Relaxed structures from a DFT study of AlEt3 adsorbed on α-cristobalite SiO2(101) with 4.9 single silanols per nm²

They can include metastable forms and reference structures, such as a clean host or a free molecule. Learned potentials proposed many of the starting structures, and made any amorphous part.

A slab (AlC6H31O64Si32), relaxed in r2SCAN+rVV10 with the first 40 atoms held:
134
Lattice="12.8567 0 0 -2.0524 12.6918 0 0 0 29" pbc="T T F"
H 7.08 2.814 5
H 3.353 5.987 5
H -0.375 9.16 5
H 8.755 12.333 5
H 1.73 0.184 5.474
H 10.859 3.357 5.474
H 7.132 6.53 5.474
H 3.405 9.703 5.474
O 5.86 1.102 6.332
O 2.133 4.275 6.332
O 11.262 7.448 6.332
O 7.535 10.621 6.332
Si 6.589 2.542 6.355
Si 2.862 5.715 6.355
Si -0.866 8.888 6.355
Si 8.264 12.061 6.355
Si 2.254 0.294 6.843
O 9.267 0.518 6.773
Si 11.383 3.467 6.843
O 5.539 3.691 6.773
Si 7.656 6.64 6.843
O 1.812 6.864 6.773
Si 3.929 9.813 6.843
O 10.941 10.037 6.773
O 0 2.816 6.898
O 9.129 5.989 6.898
O 5.402 9.162 6.898
O 1.675 12.335 6.898
Si 5.232 0.017 7.345
O 2.383 1.84 7.29
Si 1.505 3.19 7.345
O 11.512 5.013 7.29
Si 10.634 6.363 7.345
O 7.785 8.186 7.29
Si 6.907 9.536 7.345
O 4.058 11.358 7.29
O 7.806 2.577 7.414
O 4.078 5.75 7.414
O 0.351 8.923 7.414
O 9.48 12.096 7.414
Si 9.104 1.719 7.853
O 10.408 2.674 7.865
Si 5.373 4.89 7.852
O 6.68 5.842 7.865
Si 1.654 8.067 7.85
O 2.954 9.023 7.864
Si 10.781 11.241 7.855
O -0.773 12.194 7.862
O 5.26 0.657 8.823
O 1.559 3.838 8.816
O 10.626 6.968 8.848
O 6.929 10.167 8.828
O 5.131 4.309 9.338
O 8.907 1.151 9.353
O 1.476 7.498 9.353
O 10.6 10.698 9.366
O 0.086 2.135 10.169
Si 0.878 3.545 10.237
O 5.516 8.465 10.247
O 1.777 11.656 10.229
Si 4.597 0.39 10.264
O 9.151 5.342 10.303
Si 9.979 6.733 10.311
Si 6.271 9.898 10.273
O 3.561 1.579 10.607
O -0.164 4.739 10.56
O 5.234 11.091 10.61
O 9.02 7.969 10.695
Si 9.382 1.338 10.89
Si 5.638 4.473 10.866
Si 1.969 7.697 10.884
Si 11.08 10.904 10.901
O 7.101 3.814 11.019
O 10.868 0.748 11.104
O 3.434 7.083 11.128
O -0.307 10.283 11.133
Si 12.407 1.146 11.344
O 9.484 2.896 11.312
O 5.792 6.029 11.268
O 2.057 9.252 11.296
O -1.656 12.467 11.31
O 5.761 0.412 11.388
O 2.011 3.562 11.384
Si 8.611 4.257 11.384
O 11.172 6.692 11.413
Si 4.99 7.426 11.386
O 7.429 9.937 11.397
Si 1.242 10.642 11.383
Si -0.332 5.875 11.689
Si 5.018 12.225 11.749
O 8.353 0.517 11.83
Si 3.33 2.698 11.759
O 4.598 3.696 11.834
O 0.909 6.886 11.806
Si 8.765 9.124 11.81
O 10.026 10.136 11.847
O -0.26 1.944 12.764
O 8.75 4.959 12.834
O 5.215 8.102 12.848
O 1.462 11.351 12.834
H -0.47 4.083 13.069
O -0.454 5.056 13.13
H 0.609 1.856 13.183
O 2.972 1.97 13.168
H 6.104 8.032 13.22
H 2.353 11.277 13.205
O 4.658 11.524 13.173
H 3.306 1.075 13.302
O 8.412 8.514 13.265
H 5.075 10.681 13.381
H -0.74 8.536 13.498
H 9.008 4.439 13.602
H 2.367 5.213 13.584
H 9.089 8.027 13.76
H 10.334 6.808 14.07
H 10.467 3.233 14.306
H 10.862 9.35 14.42
C -1.246 8.552 14.469
C 2.471 5.323 14.668
C 11.037 7.173 14.836
H 1.573 7.286 14.766
H 3.501 5.646 14.852
Al -0.453 5.73 15.011
H 2.369 4.323 15.1
C 1.428 6.301 15.23
H -0.498 8.866 15.2
C 10.437 3.508 15.368
H 9.654 4.263 15.511
H -0.302 3.249 15.705
C 11.799 4.035 15.845
H 10.457 7.246 15.766
H 10.106 2.611 15.9
H 1.628 6.465 16.298
H 11.759 4.179 16.932

A slab (AlC6H31O64Si32), relaxed in r2SCAN+rVV10 with the first 40 atoms held:
134
Lattice="12.8567 0 0 -2.0524 12.6918 0 0 0 29" pbc="T T F"
H 7.08 2.814 5
H 3.353 5.987 5
H -0.375 9.16 5
H 8.755 12.333 5
H 1.73 0.184 5.474
H 10.859 3.357 5.474
H 7.132 6.53 5.474
H 3.405 9.703 5.474
O 5.86 1.102 6.332
O 2.133 4.275 6.332
O 11.262 7.448 6.332
O 7.535 10.621 6.332
Si 6.589 2.542 6.355
Si 2.862 5.715 6.355
Si -0.866 8.888 6.355
Si 8.264 12.061 6.355
Si 2.254 0.294 6.843
O 9.267 0.518 6.773
Si 11.383 3.467 6.843
O 5.539 3.691 6.773
Si 7.656 6.64 6.843
O 1.812 6.864 6.773
Si 3.929 9.813 6.843
O 10.941 10.037 6.773
O 0 2.816 6.898
O 9.129 5.989 6.898
O 5.402 9.162 6.898
O 1.675 12.335 6.898
Si 5.232 0.017 7.345
O 2.383 1.84 7.29
Si 1.505 3.19 7.345
O 11.512 5.013 7.29
Si 10.634 6.363 7.345
O 7.785 8.186 7.29
Si 6.907 9.536 7.345
O 4.058 11.358 7.29
O 7.806 2.577 7.414
O 4.078 5.75 7.414
O 0.351 8.923 7.414
O 9.48 12.096 7.414
Si 9.102 1.718 7.85
Si 10.774 11.238 7.85
O 10.409 2.669 7.864
Si 5.381 4.894 7.851
O 6.681 5.849 7.864
Si 1.651 8.069 7.857
O 2.955 9.021 7.863
O -0.774 12.188 7.866
O 5.302 0.634 8.829
O 1.507 3.791 8.85
O 10.669 6.999 8.824
O 6.934 10.179 8.822
O 8.867 1.141 9.336
O 10.535 10.666 9.341
O 5.204 4.332 9.356
O 1.465 7.541 9.374
O 9.261 5.278 10.22
O 5.511 8.48 10.223
O 1.763 11.653 10.218
Si 4.645 0.353 10.265
O 0.071 2.129 10.301
Si 0.874 3.534 10.315
Si 10.012 6.711 10.265
Si 6.28 9.907 10.267
O 3.615 1.564 10.568
O 8.967 7.892 10.61
O 5.248 11.091 10.626
O -0.104 4.754 10.705
Si 9.387 1.307 10.859
Si 5.708 4.532 10.885
Si 1.942 7.724 10.913
Si 11.039 10.819 10.869
O 10.849 0.64 10.997
O -0.336 10.193 11.005
O 7.176 3.918 11.115
O 3.42 7.118 11.125
O 9.545 2.864 11.263
O 5.789 6.086 11.302
Si 1.175 10.643 11.335
O -1.692 12.369 11.317
O 5.767 0.351 11.419
Si 12.363 1.052 11.376
O 2.07 3.504 11.414
Si 8.733 4.253 11.37
O 11.169 6.739 11.39
Si 4.969 7.475 11.379
O 2.033 9.279 11.372
O 7.451 9.912 11.381
Si 3.429 2.696 11.692
O 8.349 0.547 11.83
O 4.657 3.721 11.816
Si -0.36 5.916 11.811
Si 8.746 9.021 11.752
O 10.034 10 11.835
Si 5.056 12.204 11.798
O 0.905 6.923 11.852
O 1.288 11.505 12.726
O 12.5 1.758 12.826
O 8.956 4.952 12.824
O 5.167 8.194 12.829
H 3.36 0.895 13.057
O 3.311 1.867 13.128
H 9.838 4.865 13.21
H 6.06 8.164 13.199
O 8.388 8.309 13.17
O 4.89 11.492 13.236
O -0.722 5.31 13.267
H 8.736 7.424 13.325
H 4.864 10.529 13.255
H 2.97 5.329 13.527
H -0.14 1.232 13.601
H 6.141 2.122 13.555
H 1.217 11.057 13.573
H -0.056 4.801 13.754
H 1.212 3.57 14.073
H 1.363 0.049 14.268
C 2.462 5.326 14.496
H 1.702 6.113 14.454
C 6.239 2.187 14.643
H 7.26 2.527 14.844
C 1.908 3.935 14.846
H 5.292 4.121 14.816
H 6.161 1.166 15.028
Al 3.304 2.514 15.006
C 5.172 3.116 15.243
H 3.204 5.643 15.233
C 1.372 0.256 15.346
H 3.511 0.024 15.618
H 0.581 0.987 15.554
C 2.738 0.785 15.807
H 1.323 3.988 15.774
H -0.983 12.019 15.841
H 5.372 3.246 16.316
H 2.726 0.885 16.899

A slab (AlC6H31O64Si32), relaxed in r2SCAN+rVV10 with the first 40 atoms held:
134
Lattice="12.8567 0 0 -2.0524 12.6918 0 0 0 29" pbc="T T F"
H 7.08 2.814 5
H 3.353 5.987 5
H -0.375 9.16 5
H 8.755 12.333 5
H 1.73 0.184 5.474
H 10.859 3.357 5.474
H 7.132 6.53 5.474
H 3.405 9.703 5.474
O 5.86 1.102 6.332
O 2.133 4.275 6.332
O 11.262 7.448 6.332
O 7.535 10.621 6.332
Si 6.589 2.542 6.355
Si 2.862 5.715 6.355
Si -0.866 8.888 6.355
Si 8.264 12.061 6.355
Si 2.254 0.294 6.843
O 9.267 0.518 6.773
Si 11.383 3.467 6.843
O 5.539 3.691 6.773
Si 7.656 6.64 6.843
O 1.812 6.864 6.773
Si 3.929 9.813 6.843
O 10.941 10.037 6.773
O 0 2.816 6.898
O 9.129 5.989 6.898
O 5.402 9.162 6.898
O 1.675 12.335 6.898
Si 5.232 0.017 7.345
O 2.383 1.84 7.29
Si 1.505 3.19 7.345
O 11.512 5.013 7.29
Si 10.634 6.363 7.345
O 7.785 8.186 7.29
Si 6.907 9.536 7.345
O 4.058 11.358 7.29
O 7.806 2.577 7.414
O 4.078 5.75 7.414
O 0.351 8.923 7.414
O 9.48 12.096 7.414
Si 9.109 1.72 7.851
O 10.408 2.677 7.864
Si 5.379 4.895 7.856
O 6.681 5.848 7.862
Si 1.649 8.065 7.853
O 2.953 9.02 7.864
Si 10.774 11.236 7.851
O -0.775 12.187 7.865
O 5.224 0.621 8.847
O 1.527 3.821 8.828
O 10.66 7.008 8.822
O 6.96 10.186 8.815
O 10.528 10.655 9.336
O 8.933 1.149 9.352
O 5.199 4.353 9.368
O 1.455 7.495 9.352
O 9.233 5.317 10.229
O 5.489 8.487 10.173
Si 6.28 9.899 10.237
Si 4.572 0.396 10.309
O 0.115 2.126 10.256
Si 0.873 3.558 10.276
Si 10 6.743 10.264
O 1.689 11.698 10.31
O -0.163 4.753 10.612
O 8.965 7.932 10.611
O 5.239 11.094 10.56
O 3.617 1.638 10.679
Si 9.426 1.352 10.883
Si 5.683 4.559 10.903
Si 1.93 7.688 10.888
Si 11.04 10.821 10.862
O -0.355 10.156 11.007
O 10.891 0.738 11.132
O 7.153 3.942 11.136
O 3.416 7.098 11.107
O 9.518 2.91 11.285
O 5.799 6.123 11.309
Si 4.955 7.495 11.346
O 2.034 9.248 11.301
O -1.659 12.378 11.26
O 5.767 0.357 11.408
Si 12.447 1.081 11.389
O 2.034 3.604 11.397
Si 8.703 4.299 11.382
O 11.165 6.765 11.386
O 7.413 9.918 11.383
Si 1.152 10.602 11.381
Si -0.382 5.888 11.749
Si 5.066 12.232 11.685
O 8.361 0.548 11.806
Si 3.367 2.782 11.807
O 0.901 6.872 11.832
Si 8.731 9.054 11.759
O 10.002 10.049 11.835
O 4.637 3.784 11.855
O 8.93 5.002 12.834
O 5.148 8.291 12.767
O 1.275 11.286 12.841
O -0.181 1.748 12.854
H 4.927 10.437 13.067
O 4.929 11.411 13.125
H 0.707 1.667 13.229
H 9.825 4.938 13.195
O -0.745 5.191 13.174
H 6.02 8.207 13.18
O 8.366 8.334 13.171
O 3.021 2.155 13.255
H 8.716 7.449 13.326
H -0.314 4.359 13.395
H 1.549 10.757 13.597
H 7.731 11.669 13.633
H 3.713 1.662 13.727
H 5.784 1.501 13.99
H 3.012 9.557 14.315
H 4.601 0.252 14.406
C 7.81 11.808 14.716
C 5.49 0.787 14.774
H 8.889 1.047 14.766
H 8.824 12.175 14.91
Al 4.871 12.108 14.984
C 8.772 0.064 15.241
H 7.739 10.814 15.169
C 2.973 9.833 15.377
H 2.159 10.555 15.519
H 5.095 9.653 15.735
H 2.677 8.924 15.91
C 4.312 10.414 15.854
H 4.387 2.293 15.973
C 5.175 1.539 16.076
H 8.944 0.249 16.31
H 6.06 2.06 16.451
H 4.855 0.851 16.863
H 4.258 10.576 16.939

A slab (AlC6H31O64Si32), relaxed in r2SCAN+rVV10 with the first 40 atoms held:
134
Lattice="12.8567 0 0 -2.0524 12.6918 0 0 0 29" pbc="T T F"
H 7.08 2.814 5
H 3.353 5.987 5
H -0.375 9.16 5
H 8.755 12.333 5
H 1.73 0.184 5.474
H 10.859 3.357 5.474
H 7.132 6.53 5.474
H 3.405 9.703 5.474
O 5.86 1.102 6.332
O 2.133 4.275 6.332
O 11.262 7.448 6.332
O 7.535 10.621 6.332
Si 6.589 2.542 6.355
Si 2.862 5.715 6.355
Si -0.866 8.888 6.355
Si 8.264 12.061 6.355
Si 2.254 0.294 6.843
O 9.267 0.518 6.773
Si 11.383 3.467 6.843
O 5.539 3.691 6.773
Si 7.656 6.64 6.843
O 1.812 6.864 6.773
Si 3.929 9.813 6.843
O 10.941 10.037 6.773
O 0 2.816 6.898
O 9.129 5.989 6.898
O 5.402 9.162 6.898
O 1.675 12.335 6.898
Si 5.232 0.017 7.345
O 2.383 1.84 7.29
Si 1.505 3.19 7.345
O 11.512 5.013 7.29
Si 10.634 6.363 7.345
O 7.785 8.186 7.29
Si 6.907 9.536 7.345
O 4.058 11.358 7.29
O 7.806 2.577 7.414
O 4.078 5.75 7.414
O 0.351 8.923 7.414
O 9.48 12.096 7.414
Si 9.109 1.72 7.851
O 10.408 2.677 7.864
Si 5.379 4.895 7.856
O 6.681 5.848 7.862
Si 1.649 8.065 7.853
O 2.953 9.02 7.864
Si 10.775 11.236 7.851
O -0.775 12.187 7.865
O 5.224 0.621 8.847
O 1.527 3.821 8.828
O 10.661 7.008 8.821
O 6.96 10.186 8.815
O 10.529 10.655 9.336
O 8.933 1.149 9.352
O 5.2 4.353 9.368
O 1.455 7.496 9.353
O 9.235 5.316 10.228
O 5.49 8.486 10.174
Si 6.281 9.898 10.237
Si 4.573 0.395 10.309
O 0.117 2.125 10.255
Si 0.874 3.558 10.276
Si 10.002 6.743 10.264
O 1.691 11.697 10.31
O -0.162 4.752 10.613
O 8.965 7.931 10.611
O 5.239 11.092 10.561
O 3.617 1.636 10.68
Si 9.426 1.353 10.883
Si 5.683 4.559 10.903
Si 1.93 7.687 10.889
Si 11.041 10.82 10.863
O -0.354 10.157 11.008
O 10.892 0.738 11.13
O 7.154 3.942 11.135
O 3.416 7.098 11.107
O 9.519 2.91 11.286
O 5.799 6.123 11.31
Si 4.955 7.495 11.347
O 2.034 9.247 11.304
O -1.659 12.377 11.262
O 5.768 0.357 11.408
Si 12.448 1.081 11.389
O 2.035 3.603 11.397
Si 8.704 4.299 11.381
O 11.167 6.765 11.385
O 7.415 9.918 11.383
Si 1.153 10.603 11.382
Si -0.381 5.887 11.75
Si 5.067 12.232 11.685
O 8.361 0.549 11.806
Si 3.368 2.782 11.807
O 0.902 6.871 11.832
Si 8.732 9.052 11.76
O 10.003 10.047 11.836
O 4.638 3.783 11.855
O 8.93 5.003 12.833
O 5.148 8.29 12.768
O 1.278 11.289 12.841
O -0.182 1.749 12.853
H 4.928 10.44 13.071
O 4.933 11.413 13.127
H 0.704 1.666 13.231
H 9.825 4.94 13.194
O -0.745 5.19 13.175
H 6.02 8.207 13.18
O 8.367 8.332 13.171
O 3.024 2.156 13.257
H 8.715 7.446 13.324
H -0.315 4.358 13.395
H 1.55 10.762 13.599
H 7.74 11.658 13.617
H 3.72 1.668 13.729
H 5.807 1.514 13.97
H 3.016 9.575 14.339
H 4.623 0.275 14.41
H 8.921 1.047 14.748
C 7.826 11.799 14.699
C 5.518 0.811 14.765
H 8.843 12.158 14.887
Al 4.89 12.124 14.981
C 8.798 0.066 15.227
H 7.749 10.807 15.155
C 2.979 9.865 15.398
H 2.169 10.594 15.529
H 5.1 9.676 15.758
H 2.676 8.965 15.942
C 4.321 10.443 15.869
H 4.431 2.335 15.956
C 5.217 1.578 16.061
H 8.977 0.252 16.294
H 6.107 2.099 16.423
H 4.9 0.901 16.859
H 4.268 10.617 16.951
